Relaxed structures: P-3m1 TiS2(0001) on F-43m GaAs(100)

10 cells of TiS2(0001) on 6 of GaAs(100), with [1-100] along [001]; the film is strained by −0.7% and −4.4% in the plane and +2.5% along its normal. The learned potential PET-MAD placed the film on the substrate, for up to three pairs of terminations. DFT then relaxed up to 6 Å on each side of the interface, with the rest of the substrate held and the rest of the film rigid, and the same atoms of each slab alone.

The interface (48 As, 48 Ga, 80 S and 40 Ti atoms), relaxed in r2SCAN+rVV10:
216
Lattice="3.9949 3.9949 0 -11.9848 11.9848 0 0 0 57.6" pbc="T T F"
Ga 0.001 -0.001 7.029
Ga -3.994 3.994 7.029
Ga -7.989 7.989 7.029
As -0.006 2.286 7.124
As -0.003 5.702 7.124
As -4.001 6.281 7.124
As -3.998 9.697 7.124
As -7.996 10.276 7.124
As -7.993 13.692 7.124
Ga 1.994 1.995 8.632
Ga -2.001 5.99 8.632
Ga 1.993 5.991 8.631
Ga -5.996 9.985 8.632
Ga -2.002 9.986 8.631
Ga -5.997 13.981 8.631
As -2 3.992 10.079
As 1.999 3.991 10.078
As -5.995 7.987 10.079
As -1.996 7.986 10.078
As -9.99 11.982 10.079
As -5.991 11.981 10.078
Ga 0 0 11.487
Ga -3.995 3.995 11.487
Ga 0 3.995 11.487
Ga -7.99 7.99 11.487
Ga -3.995 7.99 11.487
Ga -7.99 11.985 11.487
As 0 1.998 12.899
As -3.995 5.992 12.899
As 0 5.992 12.899
As -7.99 9.987 12.899
As -3.995 9.987 12.899
As -7.99 13.982 12.899
Ga -1.997 1.998 14.311
Ga 1.997 1.997 14.311
Ga -5.992 5.992 14.311
Ga -1.997 5.992 14.311
Ga -9.987 9.987 14.311
Ga -5.992 9.987 14.311
As -1.997 3.995 15.724
As 1.997 3.995 15.724
As -5.992 7.99 15.724
As -1.997 7.99 15.724
As -9.987 11.985 15.724
As -5.992 11.985 15.724
Ga 0 0 17.136
Ga -3.995 3.995 17.136
Ga 0 3.995 17.136
Ga -7.99 7.99 17.136
Ga -3.995 7.99 17.136
Ga -7.99 11.985 17.136
As 0 1.998 18.549
As -3.995 5.992 18.549
As 0 5.992 18.549
As -7.99 9.987 18.549
As -3.995 9.987 18.549
As -7.99 13.982 18.549
Ga -1.997 1.998 19.961
Ga 1.998 1.998 19.961
Ga -5.992 5.992 19.961
Ga -1.997 5.992 19.961
Ga -9.987 9.987 19.961
Ga -5.992 9.987 19.961
As -1.997 3.995 21.374
As 1.997 3.995 21.374
As -5.992 7.99 21.374
As -1.997 7.99 21.374
As -9.987 11.985 21.374
As -5.992 11.985 21.374
Ga 0.001 0.003 22.788
Ga -3.995 4.006 22.808
Ga 0.002 4.022 22.78
Ga -3.994 7.991 22.81
Ga -7.993 11.962 22.779
Ga -3.994 11.978 22.807
As 0.001 2.025 24.15
As -7.989 13.96 24.149
As -3.976 5.998 24.222
As 0.01 5.997 24.203
As -7.997 9.988 24.202
As -4.006 9.985 24.218
Ga -1.968 2.014 25.617
Ga 1.999 2.001 25.571
Ga -5.99 5.998 25.65
Ga -6.021 13.966 25.616
Ga -1.967 5.968 25.677
Ga -6.014 10.014 25.668
As 2.355 3.998 26.999
As -10.348 11.991 26.991
As -2.153 3.961 27.144
As -6.254 8.004 27.1
As -1.737 7.992 27.098
As -5.831 12.014 27.143
Ga 0.142 3.845 27.801
Ga -3.996 7.981 27.809
Ga -8.129 12.104 27.784
S 0.717 3.101 30.076
S 1.538 6.308 30.144
S -8.727 12.667 30.105
S -7.997 15.883 30.114
S -1.651 5.524 30.177
S -4.008 7.881 30.205
S -0.829 8.693 30.22
S -6.39 10.283 30.178
S -3.209 11.086 30.206
S -5.577 13.475 30.169
Ti -9.32 14.567 31.545
Ti -0.609 1.728 31.566
Ti -2.966 4.161 31.639
Ti 0.199 4.979 31.605
Ti -7.725 8.961 31.638
Ti -10.148 11.326 31.581
Ti -5.391 6.515 31.67
Ti -2.122 7.335 31.688
Ti -4.564 9.79 31.665
Ti -6.889 12.133 31.651
S -1.097 3.58 33.03
S 2.076 4.375 32.993
S -8.309 10.827 33.047
S -10.685 13.216 32.956
S -7.518 14.015 33.01
S -3.504 6.004 33.087
S -0.291 6.779 33.088
S -5.889 8.406 33.078
S -2.723 9.186 33.093
S -5.095 11.615 33.097
S 0.734 3.051 35.968
S -1.663 5.448 35.968
S 1.533 6.247 35.968
S -4.06 7.845 35.968
S -0.864 8.644 35.968
S -6.457 10.242 35.968
S -3.261 11.041 35.968
S -8.854 12.639 35.968
S -5.658 13.438 35.968
S -8.055 15.835 35.968
Ti -0.606 1.713 37.411
Ti -3.003 4.11 37.411
Ti 0.193 4.909 37.411
Ti -5.4 6.507 37.411
Ti -2.204 7.306 37.411
Ti -7.797 8.904 37.411
Ti -4.601 9.703 37.411
Ti -10.194 11.301 37.411
Ti -6.998 12.1 37.411
Ti -9.395 14.497 37.411
S -1.148 3.568 38.853
S 2.048 4.367 38.853
S -3.545 5.965 38.853
S -0.349 6.764 38.853
S -5.942 8.362 38.853
S -2.746 9.161 38.853
S -8.339 10.759 38.853
S -5.143 11.558 38.853
S -10.736 13.156 38.853
S -7.54 13.955 38.853
S 0.734 3.051 41.837
S -1.663 5.448 41.837
S 1.533 6.247 41.837
S -4.06 7.845 41.837
S -0.864 8.644 41.837
S -6.457 10.242 41.837
S -3.261 11.041 41.837
S -8.854 12.639 41.837
S -5.658 13.438 41.837
S -8.055 15.835 41.837
Ti -0.606 1.713 43.28
Ti -3.003 4.11 43.28
Ti 0.193 4.909 43.28
Ti -5.4 6.507 43.28
Ti -2.204 7.306 43.28
Ti -7.797 8.904 43.28
Ti -4.601 9.703 43.28
Ti -10.194 11.301 43.28
Ti -6.998 12.1 43.28
Ti -9.395 14.497 43.28
S -1.148 3.568 44.722
S 2.048 4.367 44.722
S -3.545 5.965 44.722
S -0.349 6.764 44.722
S -5.942 8.362 44.722
S -2.746 9.161 44.722
S -8.339 10.759 44.722
S -5.143 11.558 44.722
S -10.736 13.156 44.722
S -7.54 13.955 44.722
S 0.695 3.01 47.673
S -1.702 5.407 47.673
S 1.494 6.206 47.673
S -4.099 7.804 47.673
S -0.903 8.603 47.673
S -6.496 10.201 47.673
S -3.3 11 47.673
S -8.893 12.598 47.673
S -5.697 13.397 47.673
S -8.094 15.794 47.673
Ti -0.648 1.665 49.111
Ti -3.045 4.062 49.111
Ti 0.151 4.861 49.111
Ti -5.442 6.459 49.111
Ti -2.246 7.258 49.111
Ti -7.839 8.856 49.111
Ti -4.643 9.655 49.111
Ti -10.236 11.253 49.111
Ti -7.04 12.052 49.111
Ti -9.437 14.449 49.111
S -1.19 3.523 50.558
S 2.006 4.322 50.558
S -3.587 5.92 50.558
S -0.391 6.719 50.558
S -5.984 8.317 50.558
S -2.788 9.116 50.558
S -8.381 10.714 50.558
S -5.185 11.513 50.558
S -10.777 13.111 50.558
S -7.582 13.91 50.558

The strained slab of P-3m1 TiS2(0001) alone (80 S and 40 Ti atoms), relaxed in r2SCAN+rVV10:
120
Lattice="3.9949 3.9949 0 -11.9848 11.9848 0 0 0 33.6" pbc="T T F"
S 0.784 3.082 6.595
S -1.613 5.479 6.595
S 1.583 6.278 6.595
S -4.009 7.875 6.596
S -0.814 8.675 6.596
S -6.407 10.273 6.595
S -3.211 11.072 6.596
S -8.804 12.67 6.594
S -5.608 13.469 6.595
S -8.006 15.866 6.594
Ti -0.558 1.737 8.038
Ti -2.955 4.134 8.037
Ti 0.24 4.934 8.036
Ti -5.352 6.532 8.038
Ti -2.156 7.331 8.039
Ti -7.749 8.929 8.037
Ti -4.554 9.728 8.038
Ti -10.146 11.326 8.036
Ti -6.951 12.126 8.037
Ti -9.348 14.522 8.037
S -1.101 3.594 9.475
S 2.095 4.393 9.475
S -3.498 5.991 9.475
S -0.301 6.79 9.475
S -5.896 8.388 9.475
S -2.699 9.187 9.475
S -8.292 10.786 9.475
S -5.096 11.584 9.475
S -10.689 13.182 9.475
S -7.493 13.981 9.475
S 0.743 3.05 12.425
S -1.654 5.447 12.425
S 1.542 6.246 12.425
S -4.051 7.844 12.425
S -0.855 8.643 12.425
S -6.447 10.241 12.425
S -3.252 11.04 12.425
S -8.844 12.638 12.425
S -5.648 13.437 12.425
S -8.045 15.834 12.425
Ti -0.596 1.712 13.867
Ti -2.993 4.109 13.867
Ti 0.203 4.908 13.867
Ti -5.39 6.506 13.867
Ti -2.194 7.305 13.867
Ti -7.787 8.903 13.867
Ti -4.591 9.702 13.867
Ti -10.184 11.3 13.867
Ti -6.988 12.099 13.867
Ti -9.385 14.496 13.867
S -1.138 3.567 15.309
S 2.057 4.366 15.309
S -3.535 5.964 15.309
S -0.339 6.763 15.309
S -5.932 8.361 15.309
S -2.736 9.16 15.309
S -8.329 10.758 15.309
S -5.133 11.557 15.309
S -10.726 13.155 15.309
S -7.53 13.954 15.309
S 0.743 3.05 18.294
S -1.654 5.447 18.294
S 1.542 6.246 18.294
S -4.051 7.844 18.294
S -0.855 8.643 18.294
S -6.447 10.241 18.294
S -3.252 11.04 18.294
S -8.844 12.638 18.294
S -5.648 13.437 18.294
S -8.045 15.834 18.294
Ti -0.596 1.712 19.736
Ti -2.993 4.109 19.736
Ti 0.203 4.908 19.736
Ti -5.39 6.506 19.736
Ti -2.194 7.305 19.736
Ti -7.787 8.903 19.736
Ti -4.591 9.702 19.736
Ti -10.184 11.3 19.736
Ti -6.988 12.099 19.736
Ti -9.385 14.496 19.736
S -1.138 3.567 21.178
S 2.057 4.366 21.178
S -3.535 5.964 21.178
S -0.339 6.763 21.178
S -5.932 8.361 21.178
S -2.736 9.16 21.178
S -8.329 10.758 21.178
S -5.133 11.557 21.178
S -10.726 13.155 21.178
S -7.53 13.954 21.178
S 0.704 3.009 24.13
S -1.693 5.406 24.13
S 1.503 6.205 24.13
S -4.09 7.803 24.13
S -0.894 8.602 24.13
S -6.486 10.2 24.13
S -3.291 10.999 24.13
S -8.883 12.597 24.13
S -5.687 13.396 24.13
S -8.084 15.793 24.13
Ti -0.639 1.664 25.567
Ti -3.036 4.061 25.567
Ti 0.16 4.86 25.567
Ti -5.433 6.458 25.567
Ti -2.237 7.257 25.567
Ti -7.83 8.855 25.567
Ti -4.634 9.654 25.567
Ti -10.227 11.252 25.567
Ti -7.031 12.051 25.567
Ti -9.428 14.448 25.567
S -1.18 3.522 27.014
S 2.016 4.321 27.014
S -3.577 5.919 27.014
S -0.381 6.718 27.014
S -5.974 8.316 27.014
S -2.778 9.115 27.014
S -8.371 10.713 27.014
S -5.175 11.512 27.014
S -10.768 13.11 27.014
S -7.572 13.909 27.014

The interface (48 As, 48 Ga, 80 S and 40 Ti atoms), relaxed in r2SCAN+rVV10:
216
Lattice="3.9949 3.9949 0 -11.9848 11.9848 0 0 0 60.48" pbc="T T F"
As 0.002 5.972 7.718
As -3.992 9.967 7.718
As -7.987 13.962 7.718
Ga -1.498 5.989 9.504
Ga 1.494 5.989 9.51
Ga -5.493 9.984 9.504
Ga -2.501 9.984 9.51
Ga -9.488 13.979 9.504
Ga -6.496 13.979 9.51
As -1.998 3.994 10.83
As 1.998 3.991 10.831
As -5.993 7.989 10.83
As -1.997 7.986 10.831
As -9.988 11.984 10.83
As -5.991 11.981 10.831
Ga 0 0.022 12.263
Ga -3.995 4.017 12.263
Ga -0.001 3.974 12.262
Ga -7.99 8.011 12.263
Ga -3.996 7.969 12.262
Ga -7.991 11.964 12.262
As 0 1.998 13.678
As -3.995 5.992 13.678
As 0 5.992 13.678
As -7.99 9.987 13.678
As -3.995 9.987 13.678
As -7.99 13.982 13.678
Ga -1.997 1.998 15.09
Ga 1.997 1.997 15.09
Ga -5.992 5.992 15.09
Ga -1.997 5.992 15.09
Ga -9.987 9.987 15.09
Ga -5.992 9.987 15.09
As -1.997 3.995 16.503
As 1.997 3.995 16.503
As -5.992 7.99 16.503
As -1.997 7.99 16.503
As -9.987 11.985 16.503
As -5.992 11.985 16.503
Ga 0 0 17.915
Ga -3.995 3.995 17.915
Ga 0 3.995 17.915
Ga -7.99 7.99 17.915
Ga -3.995 7.99 17.915
Ga -7.99 11.985 17.915
As 0 1.998 19.328
As -3.995 5.992 19.328
As 0 5.992 19.328
As -7.99 9.987 19.328
As -3.995 9.987 19.328
As -7.99 13.982 19.328
Ga -1.997 1.998 20.74
Ga 1.998 1.998 20.74
Ga -5.992 5.992 20.74
Ga -1.997 5.992 20.74
Ga -9.987 9.987 20.74
Ga -5.992 9.987 20.74
As -1.997 3.995 22.152
As 1.997 3.995 22.152
As -5.992 7.99 22.152
As -1.997 7.99 22.152
As -9.987 11.985 22.152
As -5.992 11.985 22.152
Ga 0 0 23.565
Ga -3.995 3.995 23.565
Ga 0 3.995 23.565
Ga -7.99 7.99 23.565
Ga -3.995 7.99 23.565
Ga -7.99 11.985 23.565
As -0.102 2.013 24.927
As -3.922 5.995 25.028
As -0.035 5.99 24.991
As -7.927 9.977 24.998
As -3.925 9.988 24.953
As -8.037 13.987 24.96
Ga 1.869 2.06 26.293
Ga -6.01 13.952 26.323
Ga -5.935 6.013 26.396
Ga 1.939 6.002 26.408
Ga -5.857 10.002 26.397
Ga -1.949 5.934 26.548
As -10.06 12.016 27.574
As 1.914 4.013 27.816
As -5.988 8.034 27.864
As -1.925 8.053 27.861
As -5.935 11.981 27.872
As -2.076 3.859 28.017
Ga -7.972 9.006 28.93
Ga -8.003 15.311 28.956
Ga 0.015 3.347 29.213
Ga -3.975 7.899 29.177
Ga -8.65 12.975 29.394
Ga -0.131 7.966 29.604
As -7.172 11.129 29.976
As 0.957 1.244 30.239
As -3.008 6.034 30.296
S -1.218 3.84 32.221
S -0.452 7.062 32.218
S 1.935 4.585 32.304
S -6.06 8.651 32.289
S -2.891 9.424 32.264
S -5.257 11.849 32.341
S -3.7 6.25 32.398
S -8.468 10.999 32.374
S -7.684 14.186 32.383
S 1.076 1.419 32.473
Ti 1.418 6.519 33.693
Ti 0.531 3.375 33.839
Ti -1.737 5.688 33.76
Ti -4.24 8.163 33.802
Ti -1.059 8.813 33.754
Ti -6.57 10.471 33.823
Ti -3.378 11.29 33.761
Ti -5.801 13.643 33.849
Ti 3.682 4 33.868
Ti -8.943 12.804 33.867
S -3.146 4.355 35.134
S -0.8 1.958 35.197
S 0.05 5.192 35.211
S -5.538 6.724 35.18
S -2.373 7.516 35.183
S -7.927 9.114 35.232
S -4.734 9.952 35.238
S -10.371 11.517 35.248
S 2.369 2.701 35.261
S -7.138 12.302 35.285
S 1.074 1.382 38.122
S -1.323 3.779 38.122
S 1.873 4.578 38.122
S -3.72 6.176 38.122
S -0.524 6.975 38.122
S -6.117 8.573 38.122
S -2.921 9.372 38.122
S -8.514 10.97 38.122
S -5.318 11.769 38.122
S -7.715 14.166 38.122
Ti 0.534 3.24 39.565
Ti 3.729 4.038 39.565
Ti -1.863 5.636 39.565
Ti 1.333 6.436 39.565
Ti -4.26 8.034 39.565
Ti -1.064 8.832 39.565
Ti -6.657 10.43 39.565
Ti -3.461 11.229 39.565
Ti -9.054 12.827 39.565
Ti -5.858 13.626 39.565
S -0.808 1.899 41.006
S 2.388 2.698 41.006
S -3.205 4.296 41.006
S -0.009 5.095 41.006
S -5.601 6.693 41.006
S -2.406 7.492 41.006
S -7.998 9.09 41.006
S -4.802 9.889 41.006
S -10.395 11.487 41.006
S -7.199 12.286 41.006
S 1.074 1.382 43.991
S -1.323 3.779 43.991
S 1.873 4.578 43.991
S -3.72 6.176 43.991
S -0.524 6.975 43.991
S -6.117 8.573 43.991
S -2.921 9.372 43.991
S -8.514 10.97 43.991
S -5.318 11.769 43.991
S -7.715 14.166 43.991
Ti 0.534 3.24 45.434
Ti 3.729 4.038 45.434
Ti -1.863 5.636 45.434
Ti 1.333 6.436 45.434
Ti -4.26 8.034 45.434
Ti -1.064 8.832 45.434
Ti -6.657 10.43 45.434
Ti -3.461 11.229 45.434
Ti -9.054 12.827 45.434
Ti -5.858 13.626 45.434
S -0.808 1.899 46.876
S 2.388 2.698 46.876
S -3.205 4.296 46.876
S -0.009 5.095 46.876
S -5.601 6.693 46.876
S -2.406 7.492 46.876
S -7.998 9.09 46.876
S -4.802 9.889 46.876
S -10.395 11.487 46.876
S -7.199 12.286 46.876
S 1.035 1.34 49.827
S -1.362 3.737 49.827
S 1.834 4.536 49.827
S -3.759 6.134 49.827
S -0.563 6.933 49.827
S -6.156 8.531 49.827
S -2.96 9.33 49.827
S -8.553 10.928 49.827
S -5.357 11.727 49.827
S -7.754 14.124 49.827
Ti 0.491 3.191 51.264
Ti 3.687 3.99 51.264
Ti -1.906 5.588 51.264
Ti 1.29 6.387 51.264
Ti -4.303 7.985 51.264
Ti -1.107 8.784 51.264
Ti -6.7 10.382 51.264
Ti -3.504 11.181 51.264
Ti -9.097 12.779 51.264
Ti -5.901 13.578 51.264
S -0.849 1.854 52.712
S 2.347 2.653 52.712
S -3.246 4.251 52.712
S -0.05 5.05 52.712
S -5.643 6.648 52.712
S -2.447 7.447 52.712
S -8.04 9.045 52.712
S -4.844 9.844 52.712
S -10.437 11.442 52.712
S -7.241 12.241 52.712
